Relaxed point defects in Ca3Nb4O12F2 (C2/c)

Each is one defect in a periodic cell, named by the atoms that it adds and removes. Nearby atoms may have rearranged, and its site needn't be the most stable one. Unless it was free, the lattice is the bulk crystal's, which may come from another functional.

O in place of one Nb atom (Ca24F16Nb31O97, charge -3), loosely relaxed in r2SCAN:
168
Lattice="0 -11.436 0 0.0079 -5.718 -10.4821 17.7481 2.859 0.0796" pbc="T T T"
F 8.945 -14.319 -10.421
O 1.461 -13.939 -10.383
O 6.088 -5.403 -10.371
O 6.101 -11.099 -10.348
O 1.458 -8.245 -10.29
O 16.461 -9.099 -9.976
O 11.536 -6.246 -9.954
O 16.444 -3.387 -9.971
O 11.503 -11.974 -9.947
O 3.647 -15.07 -9.825
O 3.889 -12.221 -9.797
O 3.912 -6.51 -9.777
O 3.663 -9.358 -9.74
Nb 12.699 -13.215 -9.399
Nb 15.297 -10.345 -9.393
Nb 12.729 -7.489 -9.403
Nb 15.293 -4.64 -9.39
Ca 0.085 -10.134 -9.188
Ca 7.583 -7.232 -9.197
Ca 0.06 -15.875 -9.143
Ca 7.517 -12.975 -9.138
Ca 10.18 -10.105 -9.136
Ca 10.204 -4.37 -9.125
Nb 5.078 -10.388 -8.858
Nb 2.494 -13.269 -8.834
Nb 2.538 -7.502 -8.835
Nb 5.029 -4.651 -8.816
O 14.071 -12.192 -8.474
O 13.877 -9.349 -8.48
O 14.115 -6.494 -8.46
O 13.866 -3.645 -8.484
O 6.262 -9.111 -8.365
O 1.321 -6.266 -8.356
O 6.271 -14.829 -8.331
O 1.374 -11.924 -8.344
F 8.826 -11.473 -7.868
O 11.729 -8.162 -7.871
F 8.919 -5.76 -7.879
O 16.282 -5.312 -7.853
O 11.716 -2.464 -7.864
O 16.233 -11.004 -7.833
F 8.967 -8.591 -7.809
O 6.257 -6.129 -7.764
F 8.964 -2.858 -7.804
O 1.244 -14.52 -7.692
O 6.07 -11.813 -7.727
O 1.448 -8.954 -7.713
O 16.328 -2.368 -7.386
O 3.744 -13.513 -7.305
O 11.507 -10.903 -7.321
O 16.447 -8.058 -7.343
O 11.546 -5.202 -7.311
O 4.095 -5.121 -7.26
O 3.898 -10.664 -7.156
O 3.659 -7.85 -7.134
Nb 15.253 -12.503 -6.777
Nb 12.698 -9.653 -6.781
Nb 15.307 -6.797 -6.757
Nb 12.721 -3.946 -6.766
O 1.911 -4.228 -6.748
Ca 0.087 -12.752 -6.556
Ca 0.049 -6.991 -6.588
Ca 7.535 -4.244 -6.563
Ca 10.168 -12.785 -6.508
Ca 7.516 -9.915 -6.534
Ca 10.186 -7.084 -6.5
Nb 2.512 -9.65 -6.25
Nb 5.083 -6.708 -6.315
Nb 5.008 -12.582 -6.243
O 0.972 -4.902 -6.062
O 13.876 -7.786 -5.852
O 13.843 -2.069 -5.854
O 14.076 -10.646 -5.841
O 6.252 -8.036 -5.765
O 14.129 -4.927 -5.84
O 1.348 -10.924 -5.69
O 6.234 -2.37 -5.698
F 8.832 -5.711 -5.251
F 8.82 -11.417 -5.244
O 11.712 -8.968 -5.248
F 8.943 -8.593 -5.18
O 16.293 -6.128 -5.219
O 11.723 -3.273 -5.231
F 8.951 -2.885 -5.193
O 16.211 -0.422 -5.217
O 6.058 -11.063 -5.146
O 1.47 -8.168 -5.142
O 6.073 -5.338 -5.132
O 1.203 -13.798 -4.894
O 11.498 -11.968 -4.696
O 16.421 -9.077 -4.72
O 11.521 -6.243 -4.696
O 16.474 -3.371 -4.712
O 3.87 -12.192 -4.596
O 3.639 -9.339 -4.528
O 3.91 -6.478 -4.537
O 3.655 -3.509 -4.166
Nb 12.703 -1.767 -4.152
Nb 15.29 -10.352 -4.147
Nb 12.714 -7.487 -4.149
Nb 15.32 -4.626 -4.138
Ca 0.16 -4.299 -4.014
Ca 0.084 -10.176 -3.905
Ca 10.159 -10.089 -3.888
Ca 7.491 -7.22 -3.946
Ca 10.171 -4.386 -3.894
Ca 7.534 -1.55 -3.917
Nb 2.521 -7.475 -3.659
Nb 2.435 -1.802 -3.68
Nb 5.058 -10.37 -3.647
Nb 5.024 -4.603 -3.619
O 13.858 -9.353 -3.24
O 14.109 -6.491 -3.219
O 1.373 -6.158 -3.165
O 13.889 -3.635 -3.234
O 14.093 -0.768 -3.219
O 6.245 -9.107 -3.111
O 6.314 -3.415 -3.089
O 1.441 -11.841 -2.964
F 8.931 -8.583 -2.562
O 11.717 -8.169 -2.622
F 8.831 -5.765 -2.634
O 16.281 -5.3 -2.589
F 8.977 -2.864 -2.566
O 11.731 -2.454 -2.613
F 8.816 -0.041 -2.624
O 16.26 0.443 -2.595
O 6.056 -11.837 -2.547
O 1.437 -8.892 -2.496
O 6.071 -6.111 -2.472
O 1.406 -3.165 -2.398
O 16.437 -8.063 -2.084
O 11.515 -5.192 -2.08
O 16.468 -2.32 -2.126
O 11.509 0.527 -2.09
O 3.919 -10.634 -1.924
O 3.651 -7.804 -1.947
O 3.931 -4.953 -1.837
O 3.623 -2.069 -1.788
Nb 12.707 -9.669 -1.544
Nb 15.29 -6.798 -1.513
Nb 12.712 -3.95 -1.54
Nb 15.309 -1.081 -1.54
Ca 0.103 -6.985 -1.352
Ca 7.511 -9.943 -1.276
Ca 10.16 -7.088 -1.269
Ca 7.538 -4.25 -1.306
Ca 10.186 -1.351 -1.275
Ca 0.116 -1.309 -1.308
Nb 2.481 -9.668 -1.024
Nb 5.043 -6.822 -0.995
Nb 2.521 -3.909 -0.997
Nb 5.084 -1.101 -1
O 13.869 -7.798 -0.611
O 14.105 -4.947 -0.607
O 13.891 -2.084 -0.615
O 14.093 0.775 -0.6
O 6.231 -8.094 -0.466
O 1.357 -5.209 -0.479
O 6.271 -2.384 -0.492
O 1.339 -10.93 -0.415
O 11.71 -8.98 -0.017
O 16.262 -6.146 0.038
F 8.827 -5.716 -0.004
O 11.736 -3.272 0.001
F 8.976 -2.891 0.038
O 16.269 -0.418 0.014
F 8.853 0.026 -0.015

O in place of one Nb atom (Ca24F16Nb31O97, charge -5), loosely relaxed in r2SCAN:
168
Lattice="0 -11.436 0 0.0079 -5.718 -10.4821 17.7481 2.859 0.0796" pbc="T T T"
F 8.938 -14.282 -10.434
F 8.961 -8.559 -10.431
O 6.074 -5.375 -10.354
O 6.162 -11.086 -10.318
O 1.455 -8.214 -10.279
O 11.504 -11.965 -9.961
O 16.457 -9.111 -9.972
O 11.517 -6.236 -9.957
O 16.445 -3.384 -9.967
O 3.649 -15.025 -9.864
O 3.955 -12.166 -9.816
O 3.892 -6.477 -9.793
O 3.656 -9.321 -9.741
Nb 12.692 -13.209 -9.41
Nb 15.289 -10.349 -9.392
Nb 12.71 -7.478 -9.404
Nb 15.302 -4.635 -9.374
Ca 7.469 -12.926 -9.185
Ca 0.115 -10.119 -9.19
Ca 7.501 -7.193 -9.178
Ca 0.116 -15.862 -9.103
Ca 10.154 -10.076 -9.143
Ca 10.169 -4.348 -9.14
Nb 5.072 -10.388 -8.889
Nb 2.415 -13.303 -8.792
Nb 2.549 -7.472 -8.815
Nb 4.997 -4.602 -8.818
O 14.067 -12.206 -8.471
O 13.867 -9.344 -8.481
O 14.097 -6.489 -8.462
O 13.863 -3.636 -8.48
O 6.247 -14.773 -8.35
O 6.253 -9.082 -8.41
O 1.314 -6.237 -8.371
O 1.44 -11.812 -8.345
F 8.84 -11.458 -7.901
O 11.719 -8.148 -7.867
F 8.907 -5.754 -7.905
O 11.706 -2.448 -7.87
O 1.284 -14.425 -7.848
F 8.957 -14.276 -7.823
O 16.202 -11 -7.817
F 8.96 -8.574 -7.808
O 16.259 -5.291 -7.819
O 6.135 -11.745 -7.704
O 1.437 -8.937 -7.707
O 6.217 -6.032 -7.739
O 16.446 -8.048 -7.35
O 3.812 -13.464 -7.339
O 11.505 -10.893 -7.337
O 11.52 -5.184 -7.324
O 4.01 -5.089 -7.287
O 16.378 -2.35 -7.346
O 3.696 -7.884 -7.171
O 3.938 -10.669 -7.15
Nb 15.256 -12.514 -6.767
Nb 12.695 -9.648 -6.782
Nb 15.3 -6.798 -6.758
Nb 12.702 -3.936 -6.773
Ca 0.127 -12.809 -6.628
Ca 7.462 -9.874 -6.563
Ca 7.501 -4.212 -6.599
Ca 10.143 -12.761 -6.527
Ca 10.153 -7.068 -6.506
Ca 0.134 -7.01 -6.506
Nb 5.032 -12.539 -6.262
Nb 2.465 -9.737 -6.279
Nb 4.986 -6.654 -6.288
O 6.257 -7.947 -5.852
O 13.855 -7.794 -5.862
O 13.83 -2.071 -5.857
O 14.064 -10.65 -5.84
O 14.087 -4.938 -5.846
O 1.401 -11.097 -5.724
O 1.195 -5.2 -5.731
O 6.27 -2.33 -5.722
O 2.105 -6.314 -5.636
F 8.825 -11.367 -5.275
O 11.696 -8.974 -5.251
F 8.832 -5.663 -5.28
F 8.922 -8.547 -5.174
O 16.223 -6.176 -5.177
O 6.091 -5.254 -5.151
O 11.712 -3.268 -5.231
F 8.963 -2.838 -5.197
O 16.204 -0.44 -5.203
O 6.081 -11.035 -5.121
O 1.298 -8.541 -5.053
O 1.22 -13.856 -4.947
O 16.427 -9.105 -4.752
O 11.486 -11.963 -4.701
O 11.507 -6.242 -4.702
O 16.394 -3.386 -4.696
O 3.893 -12.192 -4.596
O 3.653 -9.319 -4.621
O 4.194 -6.569 -4.357
Nb 12.7 -7.488 -4.157
Nb 15.295 -10.355 -4.149
Nb 15.274 -4.655 -4.131
O 3.655 -3.521 -4.128
Nb 12.686 -1.763 -4.149
Ca 0.14 -10.228 -3.952
Ca 7.41 -7.162 -3.974
Ca 0.173 -4.331 -4.008
Ca 10.129 -10.062 -3.894
Nb 2.446 -7.405 -3.861
Ca 10.144 -4.365 -3.905
Ca 7.506 -1.513 -3.928
Nb 5.032 -10.317 -3.666
Nb 2.442 -1.833 -3.736
Nb 5.061 -4.608 -3.604
O 13.851 -9.35 -3.249
O 14.08 -6.502 -3.206
O 13.841 -3.639 -3.236
O 14.084 -0.768 -3.222
O 6.229 -9.051 -3.149
O 1.361 -6.157 -3.111
O 6.332 -3.368 -3.106
O 1.448 -11.873 -2.995
F 8.843 -5.761 -2.668
F 8.818 -11.463 -2.644
O 1.428 -8.841 -2.55
F 8.917 -8.575 -2.567
O 11.703 -8.165 -2.627
F 8.983 -2.849 -2.566
O 11.717 -2.429 -2.602
O 16.239 0.473 -2.57
O 6.07 -11.77 -2.536
O 16.222 -5.267 -2.546
O 6.126 -6.004 -2.405
O 1.397 -3.141 -2.405
O 16.439 -8.051 -2.105
O 11.498 -5.176 -2.086
O 16.449 -2.298 -2.118
O 11.504 0.539 -2.095
O 3.92 -10.588 -1.952
O 3.639 -7.742 -2.019
O 3.94 -4.917 -1.805
O 3.612 -2.036 -1.797
Nb 12.705 -9.661 -1.548
Nb 15.303 -6.797 -1.507
Nb 12.697 -3.942 -1.537
Nb 15.296 -1.06 -1.531
Ca 0.123 -6.958 -1.384
Ca 7.453 -9.902 -1.294
Ca 10.137 -7.072 -1.291
Ca 7.503 -4.236 -1.318
Ca 0.166 -1.268 -1.311
Ca 10.147 -1.329 -1.273
Nb 2.469 -9.564 -1.085
Nb 4.971 -6.803 -0.997
Nb 2.523 -3.876 -0.998
Nb 5.063 -1.053 -1.019
O 13.858 -7.798 -0.621
O 14.084 -4.941 -0.595
O 13.874 -2.073 -0.616
O 14.084 0.785 -0.595
O 1.317 -10.833 -0.463
O 6.207 -8.07 -0.504
O 1.333 -5.158 -0.495
O 6.252 -2.338 -0.518
O 11.706 -8.982 -0.016
O 1.51 -8.103 -0.008
F 8.857 -5.675 -0.038
O 11.719 -3.261 0.004
O 16.245 -0.425 0.042
F 8.83 0.069 -0.034
O 16.246 -6.167 0.064

O in place of one Nb atom (Ca24F16Nb31O97, charge +2, atomic moments summing to 0.9 μB), loosely relaxed in r2SCAN:
168
Lattice="0 -11.436 0 0.0079 -5.718 -10.4821 17.7481 2.859 0.0796" pbc="T T T"
F 8.974 -14.259 -10.435
O 6.041 -11.071 -10.375
F 8.983 -8.598 -10.401
O 1.627 -13.842 -10.31
O 1.468 -8.253 -10.341
O 6.089 -5.14 -10.266
O 11.531 -11.945 -9.935
O 16.457 -9.08 -9.933
O 3.821 -6.567 -9.935
O 11.5 -6.231 -9.925
O 16.382 -3.342 -9.95
O 3.881 -12.291 -9.773
O 3.675 -9.403 -9.802
Nb 12.705 -13.202 -9.387
Nb 15.299 -10.353 -9.39
Nb 12.691 -7.482 -9.399
Nb 15.247 -4.626 -9.387
Ca 7.63 -12.837 -9.249
Ca 10.231 -10.084 -9.108
Ca 7.672 -7.278 -9.08
Ca 17.724 -7.228 -9.093
O 5.556 -4.655 -9.111
Ca 10.197 -4.339 -9.106
Ca 17.698 -13.045 -9.016
Nb 5.075 -10.366 -8.853
Nb 2.519 -7.503 -8.854
O 6.164 -15.057 -8.677
Nb 2.586 -13.069 -8.575
O 14.112 -12.204 -8.46
O 13.907 -9.361 -8.456
O 14.105 -6.472 -8.484
O 13.858 -3.625 -8.458
O 6.289 -9.161 -8.292
O 1.362 -6.254 -8.263
O 1.313 -11.882 -8.207
O 1.608 -14.694 -7.881
F 8.807 -11.427 -7.851
O 16.339 -11.114 -7.92
O 11.734 -8.187 -7.87
O 16.316 -5.352 -7.932
O 11.672 -2.469 -7.884
F 8.781 -14.272 -7.823
O 6.03 -11.944 -7.812
F 9.004 -8.573 -7.762
F 8.887 -5.738 -7.834
O 1.504 -9.01 -7.749
O 6.218 -6.135 -7.686
O 11.526 -10.921 -7.303
O 16.407 -8.07 -7.32
O 11.523 -5.195 -7.309
O 16.378 -2.4 -7.299
O 3.884 -10.742 -7.165
O 3.714 -7.868 -7.206
O 3.664 -13.538 -6.99
O 3.887 -5.056 -6.902
Nb 15.257 -12.528 -6.76
Nb 12.712 -9.667 -6.775
Nb 15.25 -6.784 -6.802
Nb 12.685 -3.929 -6.765
Ca 10.161 -12.787 -6.499
Ca 7.634 -9.867 -6.472
Ca 10.247 -7.059 -6.469
Ca 7.589 -4.287 -6.502
Ca 17.636 -9.875 -6.441
Ca 17.727 -4.169 -6.445
Nb 5.065 -6.756 -6.317
Nb 2.536 -4.011 -6.268
Nb 5.161 -12.505 -6.196
Nb 2.479 -9.684 -6.23
O 14.085 -4.936 -5.851
O 14.11 -10.669 -5.842
O 13.887 -7.78 -5.84
O 13.858 -2.067 -5.829
O 6.255 -8.021 -5.695
O 1.256 -5.156 -5.695
O 6.296 -2.385 -5.74
O 1.329 -10.946 -5.642
O 11.73 -8.95 -5.258
O 16.295 -6.017 -5.338
O 16.315 -0.342 -5.301
F 8.822 -11.408 -5.215
F 8.969 -8.556 -5.153
O 1.513 -8.195 -5.164
F 8.848 -5.688 -5.219
O 11.695 -3.23 -5.245
F 8.939 -2.883 -5.173
O 1.443 -13.84 -5.132
O 6.106 -11.058 -5.122
O 6.071 -5.312 -5.085
O 11.496 -11.946 -4.689
O 16.393 -9.063 -4.685
O 11.537 -6.216 -4.669
O 16.394 -3.328 -4.686
O 3.954 -12.263 -4.467
O 3.897 -6.485 -4.538
O 3.584 -3.614 -4.463
O 3.625 -9.447 -4.44
Nb 15.245 -4.612 -4.161
Nb 15.251 -10.363 -4.143
Nb 12.717 -7.478 -4.144
Nb 12.673 -1.76 -4.137
Ca 17.597 -7.212 -3.965
Ca 10.225 -10.064 -3.88
Ca 7.579 -7.168 -3.92
Ca 10.204 -4.348 -3.855
Ca 7.61 -1.503 -3.863
Ca 17.711 -1.537 -3.838
Nb 2.509 -7.443 -3.657
Nb 2.546 -1.902 -3.709
Nb 5.144 -10.339 -3.586
Nb 5.081 -4.638 -3.59
O 13.879 -9.358 -3.214
O 14.124 -6.5 -3.216
O 13.857 -3.628 -3.219
O 14.1 -0.761 -3.23
O 6.295 -9.05 -3.101
O 1.343 -6.19 -3.076
O 6.214 -3.338 -3.048
O 1.55 -11.799 -2.937
O 16.284 -5.356 -2.689
O 16.31 0.342 -2.682
F 8.853 -11.42 -2.606
F 8.971 -8.515 -2.568
O 11.721 -8.189 -2.631
F 8.811 -5.691 -2.598
O 11.704 -2.464 -2.61
O 1.287 -8.905 -2.535
O 6.059 -6.079 -2.489
O 1.455 -3.172 -2.488
F 8.934 -2.822 -2.536
O 6.131 -11.742 -2.409
O 16.47 -8.08 -2.09
O 3.703 -7.8 -2.054
O 11.535 -5.195 -2.065
O 16.402 -2.374 -2.074
O 11.52 0.519 -2.066
O 3.739 -2.185 -1.972
O 3.863 -4.97 -1.905
O 4.013 -10.706 -1.827
Nb 2.143 -10.352 -1.718
Nb 12.697 -9.662 -1.524
Nb 15.305 -6.815 -1.52
Nb 12.719 -3.949 -1.52
Nb 15.257 -1.087 -1.533
Ca 7.66 -9.868 -1.327
Ca 10.224 -7.031 -1.284
Ca 7.567 -4.179 -1.261
Ca 17.7 -4.169 -1.289
Ca 10.188 -1.331 -1.247
Ca 17.672 1.439 -1.179
Nb 5.013 -6.835 -1.028
Nb 2.459 -3.98 -0.982
Nb 4.993 -1.142 -0.997
O 13.892 -7.787 -0.592
O 14.134 -4.948 -0.601
O 13.875 -2.078 -0.596
O 14.097 0.76 -0.605
O 6.207 -8.08 -0.462
O 1.18 -11.026 -0.355
O 1.328 -5.271 -0.431
O 6.293 -2.241 -0.374
O 2.69 -8.912 -0.074
O 16.366 -6.068 -0.06
O 16.306 -0.343 -0.066
O 11.718 -8.961 -0.006
F 8.842 -5.659 -0.003
O 11.728 -3.25 0.002
F 8.768 0.039 0.029

O in place of one Nb atom (Ca24F16Nb31O97, charge -2, atomic moments summing to 0.9 μB), loosely relaxed in r2SCAN:
168
Lattice="0 -11.436 0 0.0079 -5.718 -10.4821 17.7481 2.859 0.0796" pbc="T T T"
F 8.996 -14.241 -10.437
F 8.939 -8.571 -10.418
O 1.271 -13.941 -10.342
O 6.081 -11.061 -10.344
O 1.462 -8.226 -10.332
O 6.18 -5.282 -10.314
O 3.552 -14.823 -9.965
O 16.417 -9.085 -9.968
O 16.436 -3.37 -9.953
O 11.508 -11.956 -9.945
O 3.833 -6.527 -9.92
O 11.521 -6.227 -9.942
O 3.663 -9.347 -9.785
O 3.891 -12.158 -9.749
Nb 12.693 -13.206 -9.398
Nb 15.279 -10.354 -9.396
Nb 12.705 -7.477 -9.398
Nb 15.29 -4.634 -9.382
Ca 0.059 -15.84 -9.194
Ca 7.592 -12.859 -9.213
Ca 0.064 -10.157 -9.168
O 5.594 -4.551 -9.225
Ca 10.185 -10.059 -9.113
Ca 7.556 -7.218 -9.127
Ca 10.187 -4.335 -9.112
Nb 2.474 -13.335 -8.926
Nb 5.04 -10.368 -8.858
Nb 2.545 -7.461 -8.862
O 6.46 -3.733 -8.706
O 14.084 -12.206 -8.463
O 13.864 -9.357 -8.477
O 14.109 -6.49 -8.466
O 13.871 -3.631 -8.472
O 1.36 -11.974 -8.37
O 6.252 -9.124 -8.323
O 1.369 -6.206 -8.301
F 8.822 -11.439 -7.866
O 16.273 -11.029 -7.864
O 11.71 -8.179 -7.877
F 8.926 -5.75 -7.882
O 16.282 -5.309 -7.852
O 11.679 -2.474 -7.884
O 1.482 -14.701 -7.751
F 8.832 -14.274 -7.804
O 6.054 -11.879 -7.771
F 8.945 -8.574 -7.783
O 1.465 -8.947 -7.747
O 6.336 -6.229 -7.506
O 11.513 -10.915 -7.319
O 16.438 -8.066 -7.334
O 11.539 -5.2 -7.314
O 16.424 -2.344 -7.342
O 3.654 -13.569 -7.152
O 3.686 -7.847 -7.211
O 3.92 -10.677 -7.135
Nb 15.283 -12.51 -6.773
Nb 12.704 -9.666 -6.783
Nb 15.293 -6.797 -6.764
O 3.914 -5.086 -6.839
Nb 12.706 -3.938 -6.773
Ca 0.081 -12.746 -6.592
Ca 0.052 -6.995 -6.554
Ca 7.487 -4.345 -6.557
Ca 10.143 -12.801 -6.505
Ca 7.51 -9.895 -6.488
Ca 10.189 -7.079 -6.491
Nb 5.041 -12.569 -6.263
Nb 2.494 -9.654 -6.266
Nb 5.114 -6.808 -6.275
Nb 2.555 -4.011 -6.251
O 13.873 -7.789 -5.855
O 13.864 -2.068 -5.857
O 14.098 -10.65 -5.844
O 14.103 -4.939 -5.846
O 6.23 -2.423 -5.796
O 1.348 -10.943 -5.715
O 1.298 -5.21 -5.685
O 6.133 -8.186 -5.575
O 11.704 -8.96 -5.262
O 11.706 -3.247 -5.25
F 8.82 -11.409 -5.247
F 8.92 -8.575 -5.171
O 16.28 -6.117 -5.233
F 8.834 -5.705 -5.249
F 8.916 -2.877 -5.185
O 16.268 -0.397 -5.241
O 1.43 -13.931 -5.1
O 6.086 -11.135 -5.092
O 1.455 -8.216 -5.142
O 6.117 -5.412 -5.009
O 11.501 -11.952 -4.712
O 16.452 -9.085 -4.726
O 11.51 -6.232 -4.691
O 16.422 -3.363 -4.711
O 3.898 -12.249 -4.553
O 3.632 -9.379 -4.54
O 3.619 -3.644 -4.471
O 3.916 -6.517 -4.444
Nb 15.297 -10.341 -4.15
Nb 12.7 -7.483 -4.161
Nb 12.697 -1.755 -4.16
Nb 15.275 -4.631 -4.148
Ca 0.068 -10.12 -3.922
Ca 10.178 -10.079 -3.901
Ca 7.476 -7.204 -3.907
Ca 0.045 -4.392 -3.941
Ca 10.152 -4.35 -3.895
Ca 7.5 -1.508 -3.927
Nb 2.468 -1.787 -3.66
Nb 5.068 -10.335 -3.626
Nb 2.47 -7.483 -3.635
Nb 5.031 -4.67 -3.586
O 13.875 -9.346 -3.238
O 14.09 -6.481 -3.232
O 13.861 -3.627 -3.239
O 14.095 -0.759 -3.228
O 1.351 -11.919 -3.076
O 1.337 -6.176 -3.087
O 6.208 -3.371 -3.085
O 6.238 -9.087 -3.032
F 8.823 -11.439 -2.638
F 8.955 -8.53 -2.576
O 11.716 -8.171 -2.629
F 8.794 -5.706 -2.624
O 16.261 -5.314 -2.617
F 8.92 -2.824 -2.56
O 11.707 -2.437 -2.63
O 16.282 0.415 -2.618
O 6.089 -11.763 -2.454
O 1.431 -8.881 -2.487
O 1.43 -3.193 -2.468
O 6.043 -6.088 -2.419
O 16.424 -8.065 -2.099
O 11.498 -5.169 -2.091
O 16.419 -2.334 -2.102
O 11.51 0.533 -2.091
O 3.882 -10.686 -1.972
O 3.657 -7.806 -1.955
O 3.681 -2.135 -1.965
O 3.875 -4.947 -1.873
Nb 12.704 -9.661 -1.541
Nb 15.27 -6.802 -1.535
Nb 12.693 -3.928 -1.541
Nb 15.28 -1.065 -1.525
Ca 7.601 -9.875 -1.313
Ca 0.03 -7.016 -1.346
Ca 10.187 -7.021 -1.3
Ca 7.505 -4.184 -1.288
Ca 0.069 -1.284 -1.298
Ca 10.167 -1.332 -1.268
Nb 2.516 -9.638 -0.978
Nb 2.463 -3.933 -0.992
Nb 4.973 -1.079 -1.02
Nb 5.004 -6.843 -0.94
O 13.851 -7.789 -0.616
O 14.082 -4.931 -0.614
O 13.862 -2.065 -0.616
O 14.102 0.782 -0.606
O 1.318 -5.225 -0.471
O 6.225 -2.271 -0.45
O 1.35 -10.939 -0.44
O 6.262 -8.047 -0.44
O 11.72 -8.983 -0.009
O 16.227 -6.138 0.01
F 8.834 -5.653 -0.013
O 11.704 -3.243 -0.012
O 16.276 -0.4 0.008
F 8.844 0.059 -0.015

O in place of one Nb atom (Ca24F16Nb31O97, charge -4, atomic moments summing to 0.9 μB), loosely relaxed in r2SCAN:
168
Lattice="0 -11.436 0 0.0079 -5.718 -10.4821 17.7481 2.859 0.0796" pbc="T T T"
F 8.936 -14.291 -10.434
O 6.066 -5.374 -10.358
O 6.153 -11.079 -10.335
O 1.455 -8.195 -10.262
O 11.509 -11.968 -9.959
O 16.456 -9.105 -9.962
O 11.512 -6.247 -9.961
O 16.442 -3.382 -9.966
O 3.655 -15.021 -9.863
O 3.947 -12.159 -9.819
O 3.886 -6.472 -9.791
O 3.65 -9.312 -9.721
Nb 12.698 -13.211 -9.408
Nb 15.292 -10.352 -9.391
Nb 12.699 -7.492 -9.403
Nb 15.286 -4.636 -9.406
Ca 7.478 -12.937 -9.175
Ca 0.104 -10.11 -9.179
Ca 7.528 -7.207 -9.194
Ca 0.104 -15.843 -9.115
Ca 10.158 -10.086 -9.144
Ca 10.173 -4.356 -9.142
Nb 5.076 -10.39 -8.888
Nb 2.407 -13.293 -8.786
Nb 2.541 -7.448 -8.809
Nb 4.992 -4.604 -8.816
O 14.081 -12.213 -8.474
O 13.865 -9.356 -8.481
O 14.091 -6.5 -8.47
O 13.868 -3.644 -8.484
O 6.246 -9.08 -8.402
O 6.247 -14.787 -8.34
O 1.438 -11.804 -8.33
O 1.311 -6.213 -8.329
F 8.834 -11.464 -7.896
O 11.713 -8.165 -7.867
F 8.905 -5.756 -7.902
O 16.256 -5.325 -7.865
O 11.714 -2.455 -7.87
O 1.289 -14.426 -7.839
F 8.958 -14.281 -7.825
O 16.216 -11.009 -7.821
F 8.954 -8.58 -7.816
O 6.231 -6.055 -7.754
O 6.118 -11.747 -7.708
O 1.415 -8.901 -7.683
O 3.807 -13.46 -7.339
O 11.506 -10.905 -7.333
O 16.438 -8.066 -7.35
O 11.526 -5.193 -7.326
O 4.014 -5.1 -7.285
O 16.396 -2.362 -7.34
O 3.921 -10.653 -7.152
O 3.67 -7.853 -7.137
Nb 15.269 -12.519 -6.77
Nb 12.695 -9.661 -6.781
Nb 15.288 -6.813 -6.773
Nb 12.706 -3.944 -6.775
Ca 0.134 -12.792 -6.61
Ca 7.477 -9.898 -6.567
Ca 0.029 -7.095 -6.602
Ca 7.516 -4.209 -6.589
Ca 10.148 -12.771 -6.528
Ca 10.153 -7.074 -6.509
Nb 5.025 -12.545 -6.255
Nb 2.491 -9.693 -6.272
Nb 5.057 -6.674 -6.308
O 13.86 -7.8 -5.86
O 13.843 -2.076 -5.86
O 14.075 -10.656 -5.842
O 6.269 -7.987 -5.821
O 14.103 -4.938 -5.85
O 1.385 -11.017 -5.709
O 1.177 -5.147 -5.702
O 6.258 -2.337 -5.718
O 2.028 -6.171 -5.646
F 8.819 -11.385 -5.272
F 8.829 -5.676 -5.274
O 11.705 -8.979 -5.246
F 8.929 -8.563 -5.181
O 16.256 -6.146 -5.227
O 6.089 -5.281 -5.153
O 11.717 -3.273 -5.236
F 8.957 -2.85 -5.201
O 16.211 -0.443 -5.206
O 6.069 -11.036 -5.127
O 1.334 -8.383 -5.068
O 1.216 -13.878 -4.928
O 11.489 -11.968 -4.705
O 16.432 -9.098 -4.744
O 11.512 -6.244 -4.708
O 16.45 -3.392 -4.718
O 3.881 -12.196 -4.596
O 3.638 -9.321 -4.593
O 4.106 -6.539 -4.425
Nb 15.294 -10.35 -4.153
Nb 12.704 -7.486 -4.159
Nb 12.691 -1.766 -4.158
Nb 15.298 -4.641 -4.143
O 3.647 -3.529 -4.145
Ca 7.443 -7.181 -3.954
Ca 0.128 -10.178 -3.946
Ca 10.13 -10.071 -3.899
Ca 10.15 -4.369 -3.907
Ca 0.1 -4.272 -3.895
Ca 7.513 -1.514 -3.93
Nb 2.461 -7.4 -3.774
Nb 5.035 -10.323 -3.661
Nb 2.439 -1.829 -3.717
Nb 5.054 -4.602 -3.61
O 13.861 -9.349 -3.245
O 14.098 -6.497 -3.223
O 13.869 -3.637 -3.242
O 14.081 -0.764 -3.223
O 6.225 -9.057 -3.136
O 1.362 -6.124 -3.095
O 6.322 -3.37 -3.111
O 1.437 -11.863 -3.008
F 8.838 -5.759 -2.66
F 8.811 -11.462 -2.643
F 8.918 -8.573 -2.569
O 11.709 -8.164 -2.627
O 16.255 -5.288 -2.582
F 8.979 -2.851 -2.574
O 11.725 -2.441 -2.612
O 16.264 0.435 -2.598
O 6.062 -11.781 -2.541
O 1.443 -8.843 -2.543
O 6.101 -6.023 -2.43
O 1.399 -3.126 -2.376
O 16.442 -8.055 -2.105
O 11.51 -5.186 -2.095
O 16.426 -2.324 -2.113
O 11.5 0.537 -2.101
O 3.642 -7.742 -2.022
O 3.917 -10.591 -1.947
O 3.933 -4.91 -1.814
O 3.614 -2.036 -1.799
Nb 12.697 -9.66 -1.555
Nb 15.302 -6.797 -1.517
Nb 12.704 -3.947 -1.544
Nb 15.279 -1.069 -1.531
Ca 0.105 -6.96 -1.362
Ca 7.464 -9.908 -1.288
Ca 10.142 -7.074 -1.285
Ca 7.513 -4.237 -1.325
Ca 0.154 -1.269 -1.314
Ca 10.153 -1.335 -1.284
Nb 2.478 -9.58 -1.064
Nb 4.983 -6.798 -0.987
Nb 2.532 -3.872 -0.974
Nb 5.068 -1.056 -1.017
O 13.867 -7.798 -0.621
O 14.097 -4.942 -0.606
O 13.868 -2.078 -0.616
O 14.088 0.778 -0.614
O 1.326 -10.847 -0.452
O 6.208 -8.068 -0.494
O 1.335 -5.15 -0.482
O 6.253 -2.345 -0.518
O 11.711 -8.984 -0.018
O 1.513 -8.108 -0.004
O 16.261 -6.15 0.042
F 8.848 -5.686 -0.033
O 11.722 -3.275 -0.002
F 8.957 -2.855 0.04
O 16.25 -0.425 0.018
F 8.829 0.057 -0.035
